Relaxed structures from a DFT study of 2,2,6,6-tetramethyl-3,5-heptanedione (enol) adsorbed on hydroxylated monoclinic HfO2(-111), with 2.3 terminal OH and 2.3 bridging OH per nm²

They can include metastable forms and reference structures, such as a clean host or a free molecule. Learned potentials proposed many of the starting structures, and made any amorphous part.

A slab (C11H36Hf48O106), relaxed in r2SCAN+rVV10 with the first 60 atoms held:
201
Lattice="14.5298 0 0 -5.9445 12.018 0 0 0 35" pbc="T T F"
H 2.377 3.76 5
H 9.642 3.76 5
H -0.596 9.769 5
H 6.669 9.769 5
O 3.038 3.335 5.553
O 10.303 3.335 5.553
O 0.065 9.344 5.553
O 7.33 9.344 5.553
H 4.508 4.306 5.786
H 11.773 4.306 5.786
H 1.536 10.315 5.786
H 8.801 10.315 5.786
O -1.937 4.688 6.192
O 5.328 4.688 6.192
O -4.909 10.697 6.192
O 2.356 10.697 6.192
O 6.383 1.025 6.715
O 13.647 1.025 6.715
O 3.41 7.034 6.715
O 10.675 7.034 6.715
O 0.897 4.344 6.889
O 8.162 4.344 6.889
O -2.075 10.353 6.889
O 5.19 10.353 6.889
O 2.512 0.836 7.306
O 9.777 0.836 7.306
Hf -0.877 3.189 7.261
Hf 6.388 3.189 7.261
O -0.461 6.845 7.306
O 6.804 6.845 7.306
Hf -3.849 9.198 7.261
Hf 3.416 9.198 7.261
Hf 4.537 0.309 7.466
Hf 11.802 0.309 7.466
O 4.497 2.43 7.526
O 11.762 2.43 7.526
Hf 2.509 2.982 7.482
Hf 9.774 2.982 7.482
Hf 1.565 6.318 7.466
Hf 8.83 6.318 7.466
O 1.525 8.439 7.526
O 8.79 8.439 7.526
Hf -0.463 8.991 7.482
Hf 6.802 8.991 7.482
Hf 0.645 0.096 7.785
Hf 7.91 0.096 7.785
Hf -2.327 6.104 7.785
Hf 4.938 6.104 7.785
O 3.116 4.888 8.185
O 10.381 4.888 8.185
O 0.143 10.897 8.185
O 7.408 10.897 8.185
O 0.657 2.218 8.376
O 7.922 2.218 8.376
O -2.315 8.227 8.376
O 4.95 8.227 8.376
O -1.284 4.466 8.727
O 5.981 4.466 8.727
O -4.257 10.475 8.727
O 3.008 10.475 8.727
O 4.59 0.513 9.431
O 11.862 0.517 9.443
O 1.615 6.522 9.43
O 8.887 6.516 9.43
O 2.807 2.793 9.779
O 10.081 2.781 9.798
O -0.168 8.799 9.783
O 7.1 8.813 9.809
O 0.33 0.153 9.941
O 7.593 0.152 9.938
O -2.649 6.163 9.933
O 4.619 6.166 9.946
Hf 2.768 4.937 10.292
Hf 10.036 4.919 10.294
Hf -0.201 10.946 10.291
Hf 7.041 10.971 10.323
Hf 0.922 2.103 10.54
Hf 8.192 2.099 10.538
Hf -2.055 8.106 10.539
O 0.879 4.231 10.61
O 8.146 4.228 10.603
Hf 5.213 8.12 10.596
O -2.087 10.236 10.603
O 5.166 10.236 10.616
O -1.08 2.586 10.689
O 6.181 2.587 10.662
Hf -1.127 4.717 10.747
Hf 6.136 4.712 10.742
O -4.065 8.601 10.668
O 3.204 8.591 10.687
Hf -4.081 10.735 10.73
Hf 3.169 10.715 10.763
Hf 4.303 1.884 10.975
Hf 11.582 1.859 11.027
Hf 1.32 7.883 10.977
Hf 8.589 7.871 10.961
O 2.442 0.661 11.338
O -0.551 6.669 11.345
O 6.733 6.657 11.335
O 9.693 0.646 11.359
O 4.254 4.026 11.501
O 11.527 4.032 11.508
O 1.28 10.036 11.506
O 8.561 10.045 11.525
O 5.45 0.295 11.84
O 2.459 6.294 11.842
O 9.737 6.29 11.841
O 12.697 0.265 11.905
O 1.063 2.346 12.565
O 8.293 2.34 12.565
O -1.973 8.324 12.577
O 5.345 8.347 12.632
O -0.867 4.62 12.917
O 6.403 4.582 12.91
O -3.798 10.603 12.878
O 3.426 10.575 12.946
O 3.948 1.926 13.076
O 11.206 1.953 13.104
O 0.943 7.932 13.068
O 8.242 7.932 13.067
Hf 2.13 0.721 13.488
Hf 9.36 0.705 13.489
Hf -0.864 6.723 13.508
Hf 6.397 6.702 13.477
O 2.557 4.375 13.749
O 9.814 4.387 13.737
Hf 8.858 9.857 13.651
O -0.436 10.385 13.706
Hf 5.498 0.492 13.804
Hf 4.544 3.827 13.797
Hf 11.808 3.842 13.797
Hf 2.524 6.508 13.805
Hf 9.779 6.502 13.802
Hf 1.573 9.82 13.778
O 6.881 10.362 13.855
O -5.651 11.966 13.927
Hf 12.766 0.514 13.962
Hf 0.668 3.647 14.018
Hf 7.929 3.628 14.033
O 4.537 5.949 13.975
O -2.734 5.988 14.015
Hf -2.302 9.645 14.028
O 1.559 11.963 14.017
Hf 4.963 9.679 14.21
O -1.098 2.517 14.39
O 6.149 2.469 14.41
O -4.162 8.549 14.44
O 3.14 8.454 14.404
O 4.932 11.849 14.484
O 0.677 5.801 14.575
O 7.946 5.792 14.568
O -2.298 11.803 14.582
O 1.725 2.129 15.092
O 8.979 2.129 15.098
O 6.034 7.994 15.082
O -1.269 8.144 15.097
H 2.551 2.517 15.487
H 9.813 2.509 15.484
H -0.43 8.546 15.473
O 4.001 3.451 15.733
O 11.256 3.454 15.724
O 0.942 9.434 15.692
H 6.667 8.212 15.771
O 8.444 9.768 15.877
O 13.127 0.083 16.137
H 7.955 10.607 16.086
H 4.675 2.993 16.242
H 11.923 3.01 16.253
H 1.576 8.981 16.253
O 5.046 10.069 16.322
H 9.214 9.69 16.449
H -0.567 2.45 16.67
H 2.478 11.156 16.711
H 0.977 0.424 16.867
H 3.308 8.563 16.912
C 12.879 0.132 17.398
C 4.95 10.584 17.466
C -0.684 2.404 17.753
C 2.626 11.212 17.789
C 0.747 0.36 17.93
H 8.85 0.219 18.041
H 12.907 2.883 18.045
C 3.307 8.772 17.983
C 5.889 11.481 18.025
C 13.884 0.946 18.227
H 0.131 2.966 18.215
C 3.703 10.223 18.277
H 1.67 10.979 18.265
H -5.137 11.338 18.269
H 4.016 8.079 18.442
H 2.318 8.565 18.4
H 1.505 0.928 18.474
H 5.765 11.684 19.074
C 13.636 0.901 19.733
C 3.871 10.385 19.79
H 12.672 1.341 20
H 3.997 11.427 20.085
H 7.729 11.9 20.123
H -0.119 1.481 20.238
H 4.719 9.808 20.166
H 2.97 10.016 20.285

A slab (C11H36Hf48O106), relaxed in r2SCAN+rVV10 with the first 60 atoms held:
201
Lattice="14.5298 0 0 -5.9445 12.018 0 0 0 35" pbc="T T F"
H 2.377 3.76 5
H 9.642 3.76 5
H -0.596 9.769 5
H 6.669 9.769 5
O 3.038 3.335 5.553
O 10.303 3.335 5.553
O 0.065 9.344 5.553
O 7.33 9.344 5.553
H 4.508 4.306 5.786
H 11.773 4.306 5.786
H 1.536 10.315 5.786
H 8.801 10.315 5.786
O -1.937 4.688 6.192
O 5.328 4.688 6.192
O -4.909 10.697 6.192
O 2.356 10.697 6.192
O 6.383 1.025 6.715
O 13.647 1.025 6.715
O 3.41 7.034 6.715
O 10.675 7.034 6.715
O 0.897 4.344 6.889
O 8.162 4.344 6.889
O -2.075 10.353 6.889
O 5.19 10.353 6.889
O 2.512 0.836 7.306
O 9.777 0.836 7.306
Hf -0.877 3.189 7.261
Hf 6.388 3.189 7.261
O -0.461 6.845 7.306
O 6.804 6.845 7.306
Hf -3.849 9.198 7.261
Hf 3.416 9.198 7.261
Hf 4.537 0.309 7.466
Hf 11.802 0.309 7.466
O 4.497 2.43 7.526
O 11.762 2.43 7.526
Hf 2.509 2.982 7.482
Hf 9.774 2.982 7.482
Hf 1.565 6.318 7.466
Hf 8.83 6.318 7.466
O 1.525 8.439 7.526
O 8.79 8.439 7.526
Hf -0.463 8.991 7.482
Hf 6.802 8.991 7.482
Hf 0.645 0.096 7.785
Hf 7.91 0.096 7.785
Hf -2.327 6.104 7.785
Hf 4.938 6.104 7.785
O 3.116 4.888 8.185
O 10.381 4.888 8.185
O 0.143 10.897 8.185
O 7.408 10.897 8.185
O 0.657 2.218 8.376
O 7.922 2.218 8.376
O -2.315 8.227 8.376
O 4.95 8.227 8.376
O -1.284 4.466 8.727
O 5.981 4.466 8.727
O -4.257 10.475 8.727
O 3.008 10.475 8.727
O 4.587 0.513 9.43
O 11.859 0.507 9.43
O 1.618 6.522 9.431
O 8.889 6.526 9.443
O 2.804 2.791 9.783
O 10.072 2.804 9.809
O -0.165 8.803 9.779
O 7.109 8.79 9.798
O 0.322 0.154 9.933
O 7.591 0.158 9.946
O -2.642 6.162 9.941
O 4.621 6.161 9.938
Hf 2.771 4.938 10.291
Hf 10.013 4.962 10.323
Hf -0.205 10.947 10.292
Hf 7.063 10.928 10.294
Hf 0.916 2.097 10.539
Hf -2.051 8.113 10.54
Hf 5.219 8.108 10.537
Hf 8.184 2.111 10.597
O 0.885 4.227 10.603
O 8.138 4.227 10.617
O -2.094 10.24 10.609
O 5.174 10.237 10.604
O -1.093 2.592 10.668
O 6.176 2.582 10.687
Hf -1.109 4.726 10.73
O -4.053 8.595 10.688
O 3.208 8.597 10.662
Hf -4.1 10.726 10.747
Hf 3.164 10.722 10.742
Hf 6.142 4.706 10.763
Hf 4.292 1.874 10.976
Hf 11.561 1.862 10.961
Hf 1.33 7.894 10.975
Hf 8.609 7.868 11.026
O 9.704 0.649 11.337
O 2.421 0.66 11.344
O -0.53 6.67 11.338
O 6.72 6.656 11.359
O 4.253 4.027 11.506
O 11.533 4.036 11.525
O 1.281 10.035 11.501
O 8.555 10.042 11.508
O 5.431 0.285 11.842
O 12.709 0.282 11.842
O 2.478 6.305 11.84
O 9.723 6.274 11.905
O 0.998 2.315 12.576
O 8.316 2.339 12.634
O 5.32 8.349 12.565
O -1.909 8.356 12.565
O -0.827 4.594 12.878
O 6.399 4.567 12.947
O -3.839 10.629 12.917
O 3.43 10.592 12.91
O 3.914 1.922 13.067
O 11.213 1.924 13.067
O 0.976 7.935 13.075
O 8.233 7.962 13.103
Hf 2.107 0.714 13.507
Hf 9.368 0.695 13.478
Hf -0.842 6.73 13.487
Hf 6.387 6.714 13.489
Hf 11.829 3.848 13.651
O 2.535 4.377 13.703
O -0.415 10.385 13.749
O 6.841 10.396 13.737
Hf 5.495 0.5 13.805
Hf 12.751 0.493 13.803
Hf 4.543 3.811 13.776
Hf 2.525 6.501 13.804
Hf 1.572 9.837 13.797
Hf 8.835 9.851 13.797
O 9.852 4.354 13.857
O -2.679 5.957 13.923
Hf 0.669 3.635 14.028
O 4.531 5.954 14.017
Hf 9.794 6.524 13.961
Hf 4.956 9.638 14.032
Hf -2.304 9.657 14.017
O -5.707 11.997 14.015
O 1.564 11.958 13.976
Hf 7.934 3.672 14.213
O 6.111 2.446 14.406
O -1.191 2.539 14.439
O -4.071 8.526 14.388
O 3.176 8.478 14.41
O 7.904 5.842 14.486
O 0.674 5.795 14.582
O -2.295 11.811 14.574
O 4.973 11.802 14.569
O 9.003 1.988 15.084
O 1.701 2.135 15.095
O -1.248 8.138 15.091
O 6.006 8.139 15.098
H 2.542 2.537 15.47
H -0.422 8.526 15.487
H 6.841 8.518 15.484
O 3.906 3.42 15.687
O 1.028 9.46 15.732
O 8.283 9.462 15.724
H 9.631 2.202 15.779
O 11.42 3.764 15.877
H 10.935 4.605 16.088
O 10.166 6.095 16.135
H 4.541 2.969 16.249
H 1.701 9.001 16.242
O 8.016 4.068 16.329
H 8.951 9.018 16.252
H 12.192 3.682 16.447
H 5.464 5.188 16.593
H -3.521 8.464 16.665
H 6.259 2.593 16.945
H -1.989 6.43 16.875
C 9.906 6.158 17.393
C 7.901 4.621 17.454
C 5.579 5.293 17.671
C -3.64 8.423 17.747
H 5.867 6.325 17.881
C -2.227 6.368 17.938
C 6.219 2.854 18.003
C 8.844 5.513 18.014
H 9.954 8.911 18.037
H 4.604 5.098 18.124
C 6.623 4.313 18.241
C 10.914 6.965 18.225
H -2.821 8.979 18.21
H -2.176 5.328 18.277
H 5.213 2.68 18.392
H 6.901 2.177 18.523
H -1.468 6.929 18.486
H 8.706 5.734 19.057
C 6.74 4.548 19.748
C 10.657 6.926 19.729
H 6.878 5.601 19.994
H 9.698 7.378 19.991
H 10.679 5.906 20.12
H 7.561 3.974 20.185
H 5.814 4.223 20.226
H -3.093 7.495 20.238

A slab (C11H36Hf48O106), relaxed in r2SCAN+rVV10 with the first 60 atoms held:
201
Lattice="14.5298 0 0 -5.9445 12.018 0 0 0 35" pbc="T T F"
H 2.377 3.76 5
H 9.642 3.76 5
H -0.596 9.769 5
H 6.669 9.769 5
O 3.038 3.335 5.553
O 10.303 3.335 5.553
O 0.065 9.344 5.553
O 7.33 9.344 5.553
H 4.508 4.306 5.786
H 11.773 4.306 5.786
H 1.536 10.315 5.786
H 8.801 10.315 5.786
O -1.937 4.688 6.192
O 5.328 4.688 6.192
O -4.909 10.697 6.192
O 2.356 10.697 6.192
O 6.383 1.025 6.715
O 13.647 1.025 6.715
O 3.41 7.034 6.715
O 10.675 7.034 6.715
O 0.897 4.344 6.889
O 8.162 4.344 6.889
O -2.075 10.353 6.889
O 5.19 10.353 6.889
O 2.512 0.836 7.306
O 9.777 0.836 7.306
Hf -0.877 3.189 7.261
Hf 6.388 3.189 7.261
O -0.461 6.845 7.306
O 6.804 6.845 7.306
Hf -3.849 9.198 7.261
Hf 3.416 9.198 7.261
Hf 4.537 0.309 7.466
Hf 11.802 0.309 7.466
O 4.497 2.43 7.526
O 11.762 2.43 7.526
Hf 2.509 2.982 7.482
Hf 9.774 2.982 7.482
Hf 1.565 6.318 7.466
Hf 8.83 6.318 7.466
O 1.525 8.439 7.526
O 8.79 8.439 7.526
Hf -0.463 8.991 7.482
Hf 6.802 8.991 7.482
Hf 0.645 0.096 7.785
Hf 7.91 0.096 7.785
Hf -2.327 6.104 7.785
Hf 4.938 6.104 7.785
O 3.116 4.888 8.185
O 10.381 4.888 8.185
O 0.143 10.897 8.185
O 7.408 10.897 8.185
O 0.657 2.218 8.376
O 7.922 2.218 8.376
O -2.315 8.227 8.376
O 4.95 8.227 8.376
O -1.284 4.466 8.727
O 5.981 4.466 8.727
O -4.257 10.475 8.727
O 3.008 10.475 8.727
O 4.6 0.514 9.434
O 11.852 0.506 9.431
O 1.623 6.526 9.43
O 8.883 6.529 9.44
O 2.81 2.79 9.774
O 10.067 2.791 9.789
O -0.154 8.814 9.797
O 7.103 8.795 9.809
O 7.594 0.147 9.942
O 0.326 0.151 9.938
O 4.612 6.167 9.929
O -2.645 6.167 9.951
Hf 2.765 4.929 10.286
Hf 10.021 4.956 10.324
Hf -0.212 10.95 10.292
Hf 7.065 10.937 10.294
Hf 0.921 2.102 10.534
Hf 8.188 2.102 10.546
Hf 5.215 8.105 10.544
O 0.88 4.227 10.595
O 8.137 4.221 10.618
Hf -2.051 8.122 10.589
O -2.093 10.243 10.594
O 5.174 10.236 10.615
O -1.087 2.584 10.665
O 6.178 2.577 10.677
Hf -1.134 4.708 10.738
Hf 6.133 4.711 10.748
O -4.047 8.596 10.707
O 3.195 8.607 10.67
Hf 3.181 10.731 10.74
Hf -4.088 10.728 10.751
Hf 4.296 1.883 10.979
Hf 11.56 1.879 10.976
Hf 1.326 7.878 10.97
Hf 8.606 7.856 11.03
O 2.438 0.67 11.33
O -0.522 6.651 11.325
O 9.701 0.654 11.351
O 6.7 6.655 11.35
O 4.25 4.033 11.489
O 11.519 4.021 11.507
O 8.567 10.036 11.513
O 1.279 10.048 11.552
O 12.714 0.293 11.834
O 2.472 6.294 11.84
O 5.438 0.266 11.864
O 9.694 6.269 11.892
O 1.054 2.346 12.562
O 8.298 2.318 12.582
O 5.263 8.319 12.581
O -1.819 8.388 12.607
O -0.846 4.586 12.895
O 6.378 4.574 12.912
O 3.437 10.608 12.904
O -3.792 10.681 12.932
O 11.205 1.922 13.078
O 3.953 1.954 13.063
O 0.983 7.931 13.083
O 8.138 7.923 13.104
Hf -0.849 6.693 13.447
Hf 2.124 0.735 13.491
Hf 9.393 0.714 13.514
Hf 6.397 6.708 13.501
O 2.557 4.38 13.731
Hf 8.845 9.847 13.74
Hf 1.58 9.855 13.701
O 6.826 10.389 13.695
Hf 5.509 0.514 13.823
Hf 12.767 0.494 13.795
Hf 4.543 3.833 13.805
Hf 11.805 3.834 13.792
O 9.82 4.361 13.801
Hf 2.527 6.491 13.798
Hf 9.776 6.518 13.949
O -0.397 10.379 13.908
Hf 0.663 3.63 14.029
Hf 7.928 3.63 14.045
O -2.695 5.956 13.953
O 4.528 5.974 14.031
O -4.111 8.485 14.02
Hf 4.965 9.644 14.033
O -5.694 11.989 13.98
O 1.594 11.954 14.035
Hf -2.357 9.687 14.153
O -1.1 2.47 14.383
O 6.15 2.466 14.431
O 3.119 8.537 14.461
O 0.687 5.785 14.566
O 7.873 5.752 14.573
O 4.974 11.804 14.58
O -2.265 11.892 14.555
O 1.725 2.143 15.103
O 8.996 2.116 15.108
O -1.186 8.017 15.129
O 6.012 8.153 15.104
H 2.552 2.526 15.499
H 9.823 2.496 15.503
H 6.853 8.545 15.465
O 11.332 3.402 15.73
O 3.998 3.461 15.737
H 0.151 8.809 15.748
O 8.314 9.472 15.666
H -1.762 7.61 15.788
O 1.01 9.315 15.831
O 10.204 6.796 16.099
H 1.69 8.703 16.142
O -2.988 9.62 16.146
H 12.025 2.91 16.178
H 4.667 3.007 16.257
H 8.941 9.117 16.303
H 8.741 4.818 16.611
H 2.207 0.046 16.701
H -1.389 11.289 17.022
H 7.338 6.81 17.054
C 10.008 7.154 17.289
C -3.369 9.472 17.355
H 10.116 4.389 17.61
C 9.119 4.827 17.632
C -3.974 11.822 17.735
H -5.031 11.552 17.794
C -4.051 8.365 17.872
C 7.703 6.838 18.082
C -1.604 11.073 18.068
C 9.127 6.255 18.174
H 2.133 0.7 18.34
H 8.467 4.207 18.251
C -3.078 10.682 18.251
H 7.667 7.87 18.436
H -0.936 10.276 18.404
H 7.03 6.237 18.7
H -1.389 11.967 18.658
H 10.227 8.463 18.914
C 9.579 6.225 19.64
H 10.636 5.966 19.727
C -3.355 10.45 19.735
H -4.415 10.275 19.931
H -2.782 9.608 20.131
H 9.002 5.466 20.171
H 9.412 7.172 20.154
H -3.066 11.342 20.293

The free adsorbate (C11H20O2), relaxed in r2SCAN+rVV10:
33
C11H20O2
C -2.372 -1.398 1.381
C -1.702 -1.939 0.109
C -2.75 -2.601 -0.78
C -0.623 -2.964 0.486
C -1.051 -0.773 -0.634
O -1.444 -0.479 -1.785
C -0.005 -0.028 -0.001
C 0.577 1.03 -0.657
O 0.185 1.364 -1.868
C 1.679 1.904 -0.104
C 2.881 1.816 -1.058
C 2.107 1.476 1.297
C 1.163 3.351 -0.064
H -1.65 -0.939 2.058
H -2.86 -2.218 1.913
H -3.13 -0.652 1.135
H -2.302 -2.986 -1.696
H -3.526 -1.892 -1.069
H -3.215 -3.43 -0.243
H 0.124 -2.542 1.159
H -0.11 -3.336 -0.402
H -1.089 -3.814 0.99
H 0.325 -0.292 0.989
H -0.558 0.688 -2.093
H 2.604 2.13 -2.064
H 3.682 2.464 -0.698
H 3.264 0.794 -1.109
H 2.902 2.136 1.647
H 1.281 1.541 2.007
H 2.492 0.454 1.305
H 1.953 4.01 0.303
H 0.305 3.441 0.604
H 0.864 3.685 -1.057
